Relaxed structures: Fm-3m LaTe(100) on Pna21 CdP2(010)

5 cells of LaTe(100) on 2 of CdP2(010), with [031] along [100]; the film is strained by +1.1% and −3.0% in the plane and +0.5% along its normal. The learned potential PET-MAD placed the film on the substrate, for up to three pairs of terminations. DFT then relaxed up to 6 Å on each side of the interface, with the rest of the substrate held and the rest of the film rigid, and the same atoms of each slab alone.

The interface (28 Cd, 20 La, 56 P and 20 Te atoms), relaxed in r2SCAN+rVV10:
124
Lattice="0 9.9192 0 -10.3401 0 0 0 0 44.8" pbc="T T F"
Cd -5.304 1.208 6.979
Cd -0.134 1.208 6.979
P -7.185 9.587 7.402
P -2.014 9.587 7.402
P -8.476 1.167 8.461
P -3.306 1.167 8.461
P -5.917 8.567 8.86
P -0.747 8.567 8.86
Cd -7.952 3.349 9.627
Cd -2.782 3.349 9.627
P -9.641 9.915 9.904
P -4.471 9.915 9.904
P -9.675 5.179 10.022
P -4.505 5.179 10.022
Cd -7.695 8.373 10.732
Cd -2.525 8.373 10.732
P -5.921 3.811 11.073
P -0.75 3.811 11.073
P -8.575 6.155 11.628
P -3.405 6.155 11.628
Cd -5.185 1.514 11.881
Cd -0.015 1.514 11.881
P -6.998 4.927 12.589
P -1.828 4.927 12.589
P -6.983 9.857 12.803
P -1.813 9.857 12.803
Cd -10.337 6.48 13.488
Cd -5.167 6.48 13.488
P -8.55 1.186 13.711
P -3.38 1.186 13.711
P -5.965 8.733 14.346
P -0.795 8.733 14.346
Cd -7.752 3.439 14.57
Cd -2.582 3.439 14.57
P -9.568 0.062 15.255
P -4.398 0.062 15.255
P -9.568 5.022 15.504
P -4.398 5.022 15.504
Cd -7.752 8.398 16.189
Cd -2.582 8.398 16.189
P -5.965 3.774 16.412
P -0.795 3.774 16.412
P -8.55 6.145 17.047
P -3.38 6.145 17.047
Cd -10.337 1.521 17.271
Cd -5.167 1.521 17.271
P -6.983 4.897 17.956
P -1.813 4.897 17.956
P -6.983 9.857 18.205
P -1.813 9.857 18.205
Cd -10.337 6.48 18.89
Cd -5.167 6.48 18.89
P -8.55 1.186 19.114
P -3.38 1.186 19.114
P -5.965 8.733 19.749
P -0.795 8.733 19.749
Cd -7.752 3.439 19.972
Cd -2.582 3.439 19.972
P -4.436 0.058 20.648
P -9.517 0.043 20.656
P -4.506 4.898 20.875
P -9.488 5.181 21.029
Cd -2.687 8.287 21.408
Cd -7.708 8.442 21.699
P -5.965 3.548 21.88
P -0.82 4.02 21.908
P -3.526 6.102 22.375
Cd -10.136 1.77 22.454
P -8.34 6.089 22.641
P -1.806 0.246 22.928
Cd -5.138 1.319 22.855
P -6.934 4.583 23.509
P -2.17 4.767 23.496
P -0.304 8.839 23.74
P -7.067 9.787 23.867
Cd -5.338 6.674 24.045
P -3.251 0.709 24.479
P -8.597 1.324 24.577
Cd -9.892 3.96 24.713
Cd -1.606 6.974 24.909
Cd -9.143 6.786 25.126
P -6.904 8.187 25.371
P -10.153 0.092 25.504
P -3.48 8.712 25.454
La -6.922 3.102 26.238
La -2.221 1.033 27.158
La -4.597 7.426 27.563
Te -3.477 4.203 27.703
La -0.341 5.133 27.715
La -8.507 9 27.682
Te -5.562 0.62 28.04
Te -7.471 5.84 28.025
Te -9.514 2.17 28.118
Te -1.3 8.102 28.271
Te -2.392 1.228 31.118
La -3.474 4.182 31.095
Te -4.488 7.17 31.088
La -5.49 0.254 31.197
Te -6.543 3.197 31.249
Te -0.357 5.161 31.151
La -7.582 6.14 31.224
Te -8.587 9.131 31.161
La -9.627 2.192 31.263
La -1.375 8.158 31.318
Te -5.5 0.224 34.393
Te -9.636 2.208 34.393
Te -3.432 4.192 34.393
Te -7.568 6.176 34.393
Te -1.364 8.16 34.393
La -2.4 1.214 34.552
La -6.536 3.198 34.552
La -0.332 5.182 34.552
La -4.468 7.166 34.552
La -8.604 9.15 34.552
La -5.503 0.228 37.476
La -9.639 2.212 37.476
La -3.435 4.196 37.476
La -7.571 6.179 37.476
La -1.367 8.163 37.476
Te -2.401 1.219 37.905
Te -6.537 3.203 37.905
Te -0.333 5.187 37.905
Te -4.469 7.171 37.905
Te -8.605 9.155 37.905

The strained slab of Fm-3m LaTe(100) alone (20 La and 20 Te atoms), relaxed in r2SCAN+rVV10:
40
Lattice="0 9.9192 0 -10.3401 0 0 0 0 24" pbc="T T F"
Te -5.488 0.246 6.895
Te -9.624 2.229 6.895
Te -3.42 4.213 6.895
Te -7.556 6.197 6.895
Te -1.352 8.181 6.895
La -2.385 1.238 7.361
La -6.521 3.221 7.361
La -0.317 5.205 7.361
La -4.454 7.189 7.361
La -8.589 9.173 7.361
La -5.488 0.246 10.226
La -9.624 2.229 10.226
La -3.42 4.213 10.226
La -7.556 6.197 10.226
La -1.352 8.181 10.226
Te -2.386 1.238 10.49
Te -6.522 3.221 10.49
Te -0.318 5.205 10.49
Te -4.454 7.189 10.49
Te -8.59 9.173 10.49
Te -5.491 0.247 13.544
Te -9.627 2.231 13.544
Te -3.423 4.215 13.544
Te -7.559 6.199 13.544
Te -1.355 8.183 13.544
La -2.392 1.238 13.703
La -6.528 3.221 13.703
La -0.324 5.205 13.703
La -4.46 7.189 13.703
La -8.596 9.173 13.703
La -5.494 0.251 16.627
La -9.63 2.235 16.627
La -3.426 4.219 16.627
La -7.562 6.202 16.627
La -1.358 8.186 16.627
Te -2.392 1.242 17.057
Te -6.528 3.226 17.057
Te -0.324 5.21 17.057
Te -4.46 7.194 17.057
Te -8.596 9.178 17.057
